Relaxed surfaces of DyB2C2 (P4/mbm)

Miller indices refer to the conventional cell with roughly a = 5.3 Å, c = 3.5 Å. A slab's termination, or an adsorbate's site, needn't be the most stable one. Unless it was free, the lattice is the bulk crystal's, which may come from another functional.

A (001) slab (24 B, 24 C and 12 Dy atoms), relaxed in PBEsol:
60
Lattice="7.5334 0 0 0 7.5334 0 0 0 25.8206" pbc="T T F"
Dy 0 0 7.843
Dy 3.767 0 7.843
B 5.65 2.898 9.305
B 1.883 4.635 9.305
C 1.883 0.69 9.449
C 4.424 1.847 9.388
C 6.876 1.847 9.388
B 0.86 1.93 9.407
B 2.907 1.93 9.407
C 1.883 3.14 9.442
C 5.65 4.393 9.442
B 4.626 5.603 9.407
B 6.674 5.603 9.407
C 0.658 5.687 9.388
C 3.109 5.687 9.388
C 5.65 6.843 9.449
B 5.65 0.837 9.464
B 1.883 6.696 9.464
Dy 0 3.767 11.053
Dy 3.767 3.767 11.053
Dy 0 0 11.19
Dy 3.767 0 11.19
C 1.883 0.662 12.934
B 5.65 0.853 12.943
B 0.857 1.883 12.91
B 2.91 1.883 12.91
C 4.429 1.883 12.91
C 6.871 1.883 12.91
B 5.65 2.914 12.878
C 1.883 3.104 12.886
C 5.65 4.429 12.886
B 1.883 4.619 12.878
C 0.663 5.65 12.91
C 3.104 5.65 12.91
B 4.624 5.65 12.91
B 6.676 5.65 12.91
B 1.883 6.681 12.943
C 5.65 6.871 12.934
Dy 0 3.767 14.63
Dy 3.767 3.767 14.63
Dy 0 0 14.767
Dy 3.767 0 14.767
C 1.883 0.627 16.378
B 0.86 1.837 16.413
B 2.907 1.837 16.413
C 4.424 1.92 16.433
C 6.876 1.92 16.433
B 5.65 2.929 16.357
C 1.883 3.077 16.372
C 5.65 4.457 16.372
B 1.883 4.604 16.357
C 0.658 5.614 16.433
C 3.109 5.614 16.433
B 4.626 5.697 16.413
B 6.674 5.697 16.413
C 5.65 6.907 16.378
B 5.65 0.868 16.516
B 1.883 6.665 16.516
Dy 0 3.767 17.978
Dy 3.767 3.767 17.978

A (001) slab (12 B, 12 C and 6 Dy atoms), relaxed in PBEsol with the first 10 atoms held:
30
Lattice="5.3269 0 0 0 5.3269 0 0 0 24.0739" pbc="T T F"
Dy 0 0 11.164
Dy 2.663 2.663 11.164
B 1.938 0.725 12.91
C 3.528 0.865 12.91
C 0.865 1.799 12.91
B 4.602 1.938 12.91
B 0.725 3.389 12.91
C 4.462 3.528 12.91
C 1.799 4.462 12.91
B 3.389 4.602 12.91
Dy 0 0 7.686
Dy 2.663 2.663 7.686
C 3.534 0.871 9.346
C 0.871 1.792 9.346
C 4.456 3.534 9.346
C 1.792 4.456 9.346
B 1.945 0.718 9.355
B 4.609 1.945 9.355
B 0.718 3.382 9.355
B 3.382 4.609 9.355
Dy 0 0 14.861
Dy 2.663 2.663 14.861
C 3.517 0.854 16.313
C 0.854 1.809 16.313
C 4.473 3.517 16.313
C 1.809 4.473 16.313
B 1.933 0.73 16.428
B 4.597 1.933 16.428
B 0.73 3.394 16.428
B 3.394 4.597 16.428

A (102) slab (28 B, 28 C and 14 Dy atoms), relaxed in PBEsol with the first 27 atoms held:
70
Lattice="5.3269 0 0 0 11.212 0 0 0 26.7327" pbc="T T F"
B 4.602 3.475 11.216
C 0.865 3.342 11.259
B 1.938 2.322 11.594
C 3.528 2.454 11.55
Dy 0 7.239 11.82
B 3.389 0.944 12.045
C 1.799 0.811 12.089
B 0.725 11.003 12.423
C 4.462 11.135 12.38
Dy 2.663 4.708 12.649
C 0.865 9.492 12.919
B 4.602 9.625 12.875
C 3.528 8.605 13.21
B 1.938 8.472 13.253
Dy 0 2.177 13.479
C 1.799 6.962 13.749
B 3.389 7.094 13.705
C 4.462 6.074 14.04
B 0.725 5.941 14.083
Dy 2.663 10.858 14.309
B 4.602 4.563 14.535
C 0.865 4.431 14.579
B 1.938 3.41 14.913
C 3.528 3.543 14.87
Dy 0 8.327 15.139
C 1.799 1.9 15.409
B 3.389 2.032 15.365
Dy 2.709 8.714 7.831
B 4.764 2.108 7.929
C 0.837 2.326 8.1
B 1.942 1.274 8.23
C 3.516 1.449 8.314
Dy 0.021 6.127 8.575
C 1.822 10.931 8.721
B 3.393 11.091 8.715
B 0.72 9.921 8.992
C 4.452 10.033 9.001
Dy 2.58 3.502 9.34
C 0.885 8.391 9.51
B 4.618 8.535 9.518
B 1.948 7.383 9.932
C 3.546 7.501 9.861
Dy 0.009 1.011 10.129
B 3.377 5.986 10.341
C 1.786 5.863 10.387
C 4.457 4.972 10.673
B 0.719 4.846 10.76
Dy 2.671 9.782 11.018
C 4.457 0.997 15.67
B 0.721 0.895 15.754
Dy 2.647 5.833 16.099
B 4.608 10.71 16.177
C 0.874 10.601 16.274
B 1.953 9.583 16.638
C 3.55 9.709 16.634
Dy 5.299 3.36 16.854
C 1.774 8.085 17.142
B 3.373 8.186 17.15
C 4.472 7.178 17.428
B 0.731 7.012 17.451
Dy 2.741 0.866 17.581
C 0.846 5.477 17.853
B 4.591 5.628 17.948
C 3.508 4.581 18.153
B 1.935 4.492 18.263
Dy 0.017 9.4 18.279
C 1.807 2.898 18.64
B 3.383 3.077 18.699
C 4.489 2.006 18.857
B 0.56 2.234 19.029

A (112) slab (28 B, 28 C and 14 Dy atoms), relaxed in PBEsol:
70
Lattice="7.5334 0 0 0 8.304 0 0 0 26.4327" pbc="T T F"
Dy 0.011 5.021 7.912
C 5.657 0.255 8.319
C 0.644 7.267 8.445
B 1.879 8.226 8.445
C 3.14 7.357 8.517
B 4.663 7.366 8.462
B 6.646 7.37 8.482
B 1.94 6.378 8.811
C 5.66 6.16 8.889
Dy 3.796 1.365 9.226
Dy 7.486 1.371 9.282
B 5.602 4.802 9.544
C 1.865 5.032 9.527
B 2.899 3.896 10.015
C 4.409 3.877 10.045
C 6.856 3.881 9.994
B 0.853 3.912 10.064
B 5.631 2.985 10.506
C 1.881 2.833 10.613
Dy 3.77 6.306 10.744
Dy 0.007 6.363 10.876
B 1.884 1.428 11.185
C 5.652 1.619 11.163
C 0.663 0.49 11.625
C 3.108 0.498 11.617
B 4.624 0.497 11.637
B 6.675 0.501 11.654
B 1.894 7.862 12.041
C 5.648 7.683 12.133
Dy 0.004 2.945 12.439
Dy 3.765 2.942 12.422
C 1.895 6.485 12.685
B 5.647 6.31 12.776
B 0.867 5.383 13.216
B 2.918 5.383 13.216
C 4.433 5.383 13.216
C 6.878 5.383 13.216
C 1.895 4.281 13.748
B 5.647 4.456 13.657
Dy 0.004 7.82 13.994
Dy 3.765 7.824 14.011
C 5.648 3.083 14.299
B 1.894 2.904 14.392
C 0.663 1.972 14.807
C 3.108 1.964 14.816
B 4.624 1.965 14.796
B 6.675 1.961 14.778
B 1.884 1.034 15.248
C 5.652 0.843 15.27
Dy 0.007 4.403 15.556
Dy 3.77 4.46 15.689
C 1.881 7.933 15.819
B 5.631 7.781 15.927
B 0.853 6.854 16.369
B 2.899 6.869 16.418
C 4.409 6.889 16.388
C 6.856 6.884 16.439
C 1.865 5.734 16.906
B 5.602 5.964 16.888
Dy 3.796 1.097 17.207
Dy 7.486 1.091 17.151
C 5.66 4.605 17.543
B 1.94 4.387 17.622
C 3.14 3.409 17.916
B 1.879 2.54 17.987
B 4.663 3.399 17.971
B 6.646 3.396 17.951
C 0.644 3.499 17.988
C 5.657 2.206 18.114
Dy 0.011 5.745 18.52

A (101) slab (32 B, 32 C and 16 Dy atoms), relaxed in PBEsol:
80
Lattice="6.3703 0 0 0 10.6538 0 0 0 27.0253" pbc="T T F"
Dy 4.317 7.947 7.864
B 0.013 2.135 8.129
C 0.29 3.52 8.239
B 0.358 7.354 8.24
C 0.228 8.805 8.203
B 5.678 4.596 8.648
C 5.831 6.197 8.618
C 5.887 0.867 8.651
B 5.719 9.959 8.654
Dy 1.81 5.219 9.14
Dy 1.795 10.625 9.256
B 4.475 0.74 9.444
B 4.476 6.037 9.518
C 4.334 9.804 9.506
C 4.346 4.471 9.559
C 3.581 1.776 10.088
B 3.481 3.374 10.136
C 3.605 7.145 10.101
B 3.49 8.734 10.202
Dy 5.988 2.675 10.57
Dy 6.05 8.007 10.652
B 2.281 1.931 10.986
B 2.263 7.269 10.965
C 2.175 3.523 11.065
C 2.153 8.86 11.07
C 1.363 6.188 11.539
C 1.354 0.863 11.559
B 1.247 4.591 11.628
B 1.244 9.928 11.668
Dy 3.834 5.318 12.04
Dy 3.838 0.001 12.056
B 0.028 0.73 12.438
B 0.04 6.049 12.444
C 6.291 4.466 12.511
C 6.285 9.793 12.537
C 5.516 1.804 13.039
B 5.397 3.395 13.11
C 5.521 7.12 13.055
B 5.393 8.715 13.129
Dy 1.609 2.664 13.505
Dy 1.6 7.99 13.52
B 4.186 1.939 13.896
B 4.183 7.259 13.915
C 4.059 3.533 13.97
C 4.063 8.849 13.987
C 3.295 0.861 14.489
C 3.288 6.188 14.514
B 3.169 4.604 14.581
B 3.181 9.924 14.588
Dy 5.742 -0.001 14.97
Dy 5.746 5.336 14.985
B 1.965 0.726 15.358
B 1.962 6.062 15.398
C 1.846 4.465 15.486
C 1.855 9.791 15.467
C 1.056 1.794 15.955
C 1.035 7.131 15.96
B 0.928 8.723 16.039
B 0.946 3.385 16.06
Dy 3.529 2.647 16.373
Dy 3.591 7.979 16.455
B 6.09 1.92 16.823
C 5.974 3.509 16.924
B 6.098 7.28 16.889
C 5.998 8.878 16.937
C 5.246 0.849 17.519
B 5.104 4.617 17.508
C 5.233 6.183 17.466
B 5.105 9.914 17.581
Dy 1.414 0.029 17.769
Dy 1.399 5.435 17.885
B 3.86 0.695 18.371
C 3.749 4.456 18.408
B 3.901 6.058 18.377
C 3.692 9.786 18.374
C 2.981 1.849 18.822
B 2.852 3.299 18.785
C 2.92 7.134 18.786
B 3.196 8.518 18.896
Dy 5.262 2.706 19.162
